Relaxed structures from a DFT study of CH3C(C)CC(CH)CH2 adsorbed on Ru(10-15)

They can include metastable forms and reference structures, such as a clean host or a free molecule. Learned potentials proposed many of the starting structures, and made any amorphous part.

A slab (C7H6Ru80), relaxed in rev-vdW-DF2 with the first 40 atoms held:
93
Lattice="12.5651 0 0 -1.1695 10.7792 0 0 0 22.5" pbc="T T F"
Ru 6.883 0.747 6
Ru 6.591 3.442 6
Ru 6.299 6.136 6
Ru 6.006 8.831 6
Ru 0.308 0.034 6.134
Ru 0.016 2.728 6.134
Ru -0.276 5.423 6.134
Ru -0.569 8.118 6.134
Ru 4.544 1.856 6.804
Ru 4.252 4.551 6.804
Ru 3.96 7.246 6.804
Ru 3.667 9.941 6.804
Ru 10.535 1.143 6.937
Ru 10.242 3.838 6.937
Ru 9.95 6.533 6.937
Ru 9.657 9.227 6.937
Ru 2.498 0.271 7.607
Ru 2.205 2.966 7.607
Ru 1.913 5.661 7.607
Ru 1.621 8.355 7.607
Ru 8.196 2.252 7.741
Ru 7.903 4.947 7.741
Ru 7.611 7.642 7.741
Ru 7.318 10.337 7.741
Ru 0.159 1.381 8.411
Ru -0.134 4.075 8.411
Ru -0.426 6.77 8.411
Ru -0.718 9.465 8.411
Ru 6.149 0.667 8.544
Ru 5.857 3.362 8.544
Ru 5.564 6.057 8.544
Ru 5.272 8.752 8.544
Ru 10.385 2.49 9.214
Ru 10.092 5.185 9.214
Ru 9.8 7.88 9.214
Ru 9.508 10.574 9.214
Ru 3.81 1.777 9.348
Ru 3.518 4.471 9.348
Ru 3.225 7.166 9.348
Ru 2.933 9.861 9.348
Ru 8.348 0.916 10.011
Ru 8.062 3.606 10.029
Ru 7.752 6.287 10.022
Ru 7.473 9 10.019
Ru 1.764 0.182 10.107
Ru 1.48 2.877 10.117
Ru 1.184 5.575 10.119
Ru 0.885 8.267 10.114
Ru 6.006 2.01 10.795
Ru 5.691 4.699 10.77
Ru 5.413 7.405 10.8
Ru 5.122 10.115 10.803
Ru 11.986 1.3 10.94
Ru 11.688 4.005 10.932
Ru 11.398 6.706 10.943
Ru 11.084 9.376 10.969
Ru 3.931 0.418 11.631
Ru 3.632 3.129 11.643
Ru 3.34 5.817 11.632
Ru 3.05 8.522 11.623
Ru 8.766 10.53 11.723
Ru 9.32 5.125 11.808
Ru 9.026 7.818 11.776
Ru 9.617 2.429 11.873
Ru 1.662 1.493 12.32
Ru 1.326 4.21 12.329
Ru 1.016 6.912 12.345
Ru 0.7 9.616 12.339
Ru 7.531 0.841 12.483
Ru 7.199 3.52 12.482
Ru 6.654 8.933 12.507
Ru 6.907 6.272 12.554
Ru 11.951 2.622 13.093
Ru 11.619 5.313 13.127
Ru 11.406 8.062 13.141
Ru 11.052 10.768 13.096
Ru 5.291 1.946 13.23
Ru 4.997 4.655 13.226
Ru 4.643 7.335 13.239
Ru 4.414 10.041 13.232
C 10.226 3.53 13.508
C 7.994 7.571 13.717
C 9.591 5.741 13.768
C 9.284 7.12 14.164
H 7.619 8.465 14.311
C 10.002 4.581 14.486
C 10.222 7.926 14.923
H 9.835 8.876 15.31
H 10.883 7.398 15.623
C 10.103 4.389 15.97
H 10.854 3.625 16.215
H 9.127 4.045 16.355
H 10.357 5.323 16.488

A slab (C7H6Ru80), relaxed in rev-vdW-DF2 with the first 40 atoms held:
93
Lattice="12.5651 0 0 -1.1695 10.7792 0 0 0 22.5" pbc="T T F"
Ru 6.883 0.747 6
Ru 6.591 3.442 6
Ru 6.299 6.136 6
Ru 6.006 8.831 6
Ru 0.308 0.034 6.134
Ru 0.016 2.728 6.134
Ru -0.276 5.423 6.134
Ru -0.569 8.118 6.134
Ru 4.544 1.856 6.804
Ru 4.252 4.551 6.804
Ru 3.96 7.246 6.804
Ru 3.667 9.941 6.804
Ru 10.535 1.143 6.937
Ru 10.242 3.838 6.937
Ru 9.95 6.533 6.937
Ru 9.657 9.227 6.937
Ru 2.498 0.271 7.607
Ru 2.205 2.966 7.607
Ru 1.913 5.661 7.607
Ru 1.621 8.355 7.607
Ru 8.196 2.252 7.741
Ru 7.903 4.947 7.741
Ru 7.611 7.642 7.741
Ru 7.318 10.337 7.741
Ru 0.159 1.381 8.411
Ru -0.134 4.075 8.411
Ru -0.426 6.77 8.411
Ru -0.718 9.465 8.411
Ru 6.149 0.667 8.544
Ru 5.857 3.362 8.544
Ru 5.564 6.057 8.544
Ru 5.272 8.752 8.544
Ru 10.385 2.49 9.214
Ru 10.092 5.185 9.214
Ru 9.8 7.88 9.214
Ru 9.508 10.574 9.214
Ru 3.81 1.777 9.348
Ru 3.518 4.471 9.348
Ru 3.225 7.166 9.348
Ru 2.933 9.861 9.348
Ru 8.346 0.921 10.007
Ru 8.052 3.59 10.017
Ru 7.765 6.303 10.019
Ru 7.463 8.998 10.01
Ru 1.766 0.176 10.11
Ru 1.474 2.877 10.121
Ru 1.178 5.573 10.127
Ru 0.88 8.262 10.125
Ru 6.002 2.012 10.798
Ru 5.708 4.721 10.814
Ru 5.41 7.41 10.803
Ru 5.119 10.107 10.806
Ru 11.989 1.295 10.937
Ru 11.681 4.005 10.944
Ru 11.381 6.689 10.945
Ru 11.091 9.388 10.949
Ru 3.922 0.416 11.628
Ru 3.627 3.133 11.641
Ru 3.328 5.825 11.64
Ru 3.041 8.511 11.644
Ru 9.278 5.112 11.744
Ru 8.742 10.522 11.722
Ru 8.994 7.846 11.78
Ru 9.622 2.43 11.895
Ru 1.673 1.479 12.326
Ru 1.317 4.216 12.342
Ru 0.701 9.618 12.341
Ru 0.974 6.887 12.363
Ru 7.531 0.828 12.487
Ru 7.2 3.498 12.486
Ru 6.639 8.959 12.471
Ru 6.931 6.243 12.561
Ru 11.982 2.606 13.089
Ru 11.524 5.318 13.141
Ru 11.274 8.042 13.08
Ru 11.052 10.758 13.091
Ru 5.28 1.941 13.229
Ru 4.957 4.61 13.243
Ru 4.667 7.367 13.239
Ru 4.408 10.039 13.233
C 10.242 3.265 13.628
C 9.465 5.466 13.766
C 9.36 7.934 13.89
C 8.72 6.656 14.162
C 9.93 4.356 14.51
H 8.95 8.786 14.457
C 7.415 6.493 14.737
H 7.206 5.546 15.244
H 6.961 7.372 15.209
C 10.051 4.279 16.005
H 10.9 3.646 16.297
H 9.135 3.832 16.43
H 10.178 5.28 16.442

A slab (C7H6Ru80), relaxed in rev-vdW-DF2 with the first 40 atoms held:
93
Lattice="12.5651 0 0 -1.1695 10.7792 0 0 0 22.5" pbc="T T F"
Ru 6.883 0.747 6
Ru 6.591 3.442 6
Ru 6.299 6.136 6
Ru 6.006 8.831 6
Ru 0.308 0.034 6.134
Ru 0.016 2.728 6.134
Ru -0.276 5.423 6.134
Ru -0.569 8.118 6.134
Ru 4.544 1.856 6.804
Ru 4.252 4.551 6.804
Ru 3.96 7.246 6.804
Ru 3.667 9.941 6.804
Ru 10.535 1.143 6.937
Ru 10.242 3.838 6.937
Ru 9.95 6.533 6.937
Ru 9.657 9.227 6.937
Ru 2.498 0.271 7.607
Ru 2.205 2.966 7.607
Ru 1.913 5.661 7.607
Ru 1.621 8.355 7.607
Ru 8.196 2.252 7.741
Ru 7.903 4.947 7.741
Ru 7.611 7.642 7.741
Ru 7.318 10.337 7.741
Ru 0.159 1.381 8.411
Ru -0.134 4.075 8.411
Ru -0.426 6.77 8.411
Ru -0.718 9.465 8.411
Ru 6.149 0.667 8.544
Ru 5.857 3.362 8.544
Ru 5.564 6.057 8.544
Ru 5.272 8.752 8.544
Ru 10.385 2.49 9.214
Ru 10.092 5.185 9.214
Ru 9.8 7.88 9.214
Ru 9.508 10.574 9.214
Ru 3.81 1.777 9.348
Ru 3.518 4.471 9.348
Ru 3.225 7.166 9.348
Ru 2.933 9.861 9.348
Ru 8.327 0.912 10.027
Ru 8.04 3.599 10.007
Ru 7.757 6.296 10.01
Ru 7.475 8.989 10.017
Ru 1.765 0.194 10.117
Ru 1.474 2.886 10.116
Ru 1.182 5.583 10.107
Ru 0.887 8.277 10.11
Ru 5.984 2.029 10.775
Ru 5.719 4.711 10.803
Ru 5.412 7.398 10.806
Ru 5.116 10.096 10.801
Ru 11.986 1.286 10.946
Ru 11.705 3.997 10.948
Ru 11.382 6.677 10.949
Ru 11.088 9.39 10.962
Ru 3.928 0.428 11.634
Ru 3.639 3.117 11.646
Ru 3.345 5.823 11.635
Ru 3.053 8.502 11.627
Ru 9.06 7.769 11.725
Ru 9.629 2.354 11.786
Ru 9.357 5.152 11.773
Ru 8.734 10.469 11.785
Ru 1.358 4.262 12.321
Ru 0.992 6.921 12.329
Ru 0.71 9.61 12.336
Ru 1.593 1.54 12.354
Ru 6.938 6.223 12.483
Ru 6.666 8.885 12.505
Ru 7.508 0.741 12.556
Ru 7.229 3.515 12.586
Ru 11.912 2.694 13.123
Ru 11.67 5.359 13.111
Ru 11.331 8.022 13.099
Ru 11.129 10.731 13.142
Ru 5.305 1.926 13.227
C 9.156 3.802 13.233
Ru 5.007 4.634 13.237
Ru 4.707 7.316 13.237
Ru 4.356 10.002 13.239
C 7.703 10.537 13.739
C 10.143 1.851 13.757
C 10.064 0.448 14.17
C 9.902 3.154 14.316
H 7.516 9.597 14.344
C 9.965 10.624 14.938
H 9.772 9.618 15.33
H 11.675 0.5 15.633
C 9.892 3.546 15.766
H 9.961 4.637 15.88
H 8.947 3.215 16.233
H 10.725 3.08 16.311

A slab (C7H6Ru80), relaxed in rev-vdW-DF2 with the first 40 atoms held:
93
Lattice="12.5651 0 0 -1.1695 10.7792 0 0 0 22.5" pbc="T T F"
Ru 6.883 0.747 6
Ru 6.591 3.442 6
Ru 6.299 6.136 6
Ru 6.006 8.831 6
Ru 0.308 0.034 6.134
Ru 0.016 2.728 6.134
Ru -0.276 5.423 6.134
Ru -0.569 8.118 6.134
Ru 4.544 1.856 6.804
Ru 4.252 4.551 6.804
Ru 3.96 7.246 6.804
Ru 3.667 9.941 6.804
Ru 10.535 1.143 6.937
Ru 10.242 3.838 6.937
Ru 9.95 6.533 6.937
Ru 9.657 9.227 6.937
Ru 2.498 0.271 7.607
Ru 2.205 2.966 7.607
Ru 1.913 5.661 7.607
Ru 1.621 8.355 7.607
Ru 8.196 2.252 7.741
Ru 7.903 4.947 7.741
Ru 7.611 7.642 7.741
Ru 7.318 10.337 7.741
Ru 0.159 1.381 8.411
Ru -0.134 4.075 8.411
Ru -0.426 6.77 8.411
Ru -0.718 9.465 8.411
Ru 6.149 0.667 8.544
Ru 5.857 3.362 8.544
Ru 5.564 6.057 8.544
Ru 5.272 8.752 8.544
Ru 10.385 2.49 9.214
Ru 10.092 5.185 9.214
Ru 9.8 7.88 9.214
Ru 9.508 10.574 9.214
Ru 3.81 1.777 9.348
Ru 3.518 4.471 9.348
Ru 3.225 7.166 9.348
Ru 2.933 9.861 9.348
Ru 8.325 0.901 9.996
Ru 8.066 3.59 10.04
Ru 7.762 6.285 10.013
Ru 7.46 8.979 10.004
Ru 1.768 0.189 10.11
Ru 1.468 2.884 10.124
Ru 1.179 5.583 10.12
Ru 0.888 8.277 10.114
Ru 6.002 2.016 10.811
Ru 5.701 4.712 10.8
Ru 5.405 7.399 10.805
Ru 5.126 10.096 10.8
Ru 11.683 4.003 10.944
Ru 11.39 6.704 10.942
Ru 11.999 1.31 10.951
Ru 11.085 9.397 10.951
Ru 3.926 0.425 11.636
Ru 3.627 3.122 11.639
Ru 3.342 5.817 11.643
Ru 3.044 8.502 11.632
Ru 9.032 7.817 11.722
Ru 8.77 10.412 11.725
Ru 9.619 2.425 11.809
Ru 9.297 5.129 11.807
Ru 1.643 1.505 12.336
Ru 1.009 6.954 12.335
Ru 0.68 9.63 12.337
Ru 1.301 4.227 12.355
Ru 6.937 6.239 12.474
Ru 6.649 8.863 12.482
Ru 7.482 0.778 12.577
Ru 7.223 3.532 12.555
Ru 11.957 2.695 13.108
Ru 11.603 5.378 13.071
Ru 11.333 8.073 13.095
Ru 11.029 10.747 13.124
C 9.407 0.802 13.215
Ru 5.256 1.904 13.246
Ru 4.961 4.652 13.239
Ru 4.7 7.327 13.237
Ru 4.404 10.007 13.231
C 10.122 2.778 13.913
C 9.723 5.206 13.898
C 9.213 3.872 14.179
C 10.088 1.389 14.332
H 9.26 6.017 14.482
C 7.877 3.645 14.68
H 7.693 2.687 15.177
H 7.407 4.498 15.181
C 10.165 0.86 15.735
H 9.146 10.55 15.739
H 9.222 1.071 16.271
H 10.982 1.339 16.294

A slab (C7H6Ru80), relaxed in rev-vdW-DF2 with the first 40 atoms held:
93
Lattice="12.5651 0 0 -1.1695 10.7792 0 0 0 22.5" pbc="T T F"
Ru 6.883 0.747 6
Ru 6.591 3.442 6
Ru 6.299 6.136 6
Ru 6.006 8.831 6
Ru 0.308 0.034 6.134
Ru 0.016 2.728 6.134
Ru -0.276 5.423 6.134
Ru -0.569 8.118 6.134
Ru 4.544 1.856 6.804
Ru 4.252 4.551 6.804
Ru 3.96 7.246 6.804
Ru 3.667 9.941 6.804
Ru 10.535 1.143 6.937
Ru 10.242 3.838 6.937
Ru 9.95 6.533 6.937
Ru 9.657 9.227 6.937
Ru 2.498 0.271 7.607
Ru 2.205 2.966 7.607
Ru 1.913 5.661 7.607
Ru 1.621 8.355 7.607
Ru 8.196 2.252 7.741
Ru 7.903 4.947 7.741
Ru 7.611 7.642 7.741
Ru 7.318 10.337 7.741
Ru 0.159 1.381 8.411
Ru -0.134 4.075 8.411
Ru -0.426 6.77 8.411
Ru -0.718 9.465 8.411
Ru 6.149 0.667 8.544
Ru 5.857 3.362 8.544
Ru 5.564 6.057 8.544
Ru 5.272 8.752 8.544
Ru 10.385 2.49 9.214
Ru 10.092 5.185 9.214
Ru 9.8 7.88 9.214
Ru 9.508 10.574 9.214
Ru 3.81 1.777 9.348
Ru 3.518 4.471 9.348
Ru 3.225 7.166 9.348
Ru 2.933 9.861 9.348
Ru 8.341 0.907 10.009
Ru 8.039 3.592 9.991
Ru 7.752 6.31 9.999
Ru 7.473 8.993 10.011
Ru 1.767 0.193 10.117
Ru 1.462 2.886 10.117
Ru 1.183 5.584 10.123
Ru 0.886 8.279 10.112
Ru 5.99 1.998 10.794
Ru 5.712 4.719 10.777
Ru 5.404 7.408 10.796
Ru 5.125 10.089 10.803
Ru 11.965 1.307 10.945
Ru 11.707 3.995 10.917
Ru 11.4 6.685 10.94
Ru 11.091 9.387 10.939
Ru 3.598 3.083 11.619
Ru 3.345 5.839 11.645
Ru 3.042 8.502 11.642
Ru 3.938 0.424 11.675
Ru 9.363 5.149 11.677
Ru 9.045 7.799 11.739
Ru 8.75 10.505 11.737
Ru 9.644 2.414 11.759
Ru 1.563 1.53 12.342
Ru 1.277 4.23 12.338
Ru 1.008 6.942 12.331
Ru 0.69 9.623 12.333
Ru 7.529 0.788 12.475
Ru 7.305 3.493 12.489
Ru 7.071 6.174 12.502
Ru 6.689 8.899 12.472
Ru 11.81 2.695 13.105
Ru 11.509 5.309 13.1
Ru 11.317 8.038 13.082
Ru 11.017 10.738 13.086
Ru 4.459 9.986 13.233
Ru 5.309 1.895 13.256
C 9.752 3.982 13.328
Ru 4.944 4.561 13.255
Ru 4.825 7.324 13.324
C 7.535 4.935 14.133
C 8.644 4.031 14.32
C 5.306 6.035 14.798
C 6.245 4.904 14.889
C 5.581 3.637 15.191
H 6.203 2.729 15.288
H 8.935 2.154 15.367
C 8.835 3.228 15.589
H 4.541 6.101 15.597
H 4.714 3.653 15.859
H 9.777 3.55 16.064
H 8.024 3.377 16.312
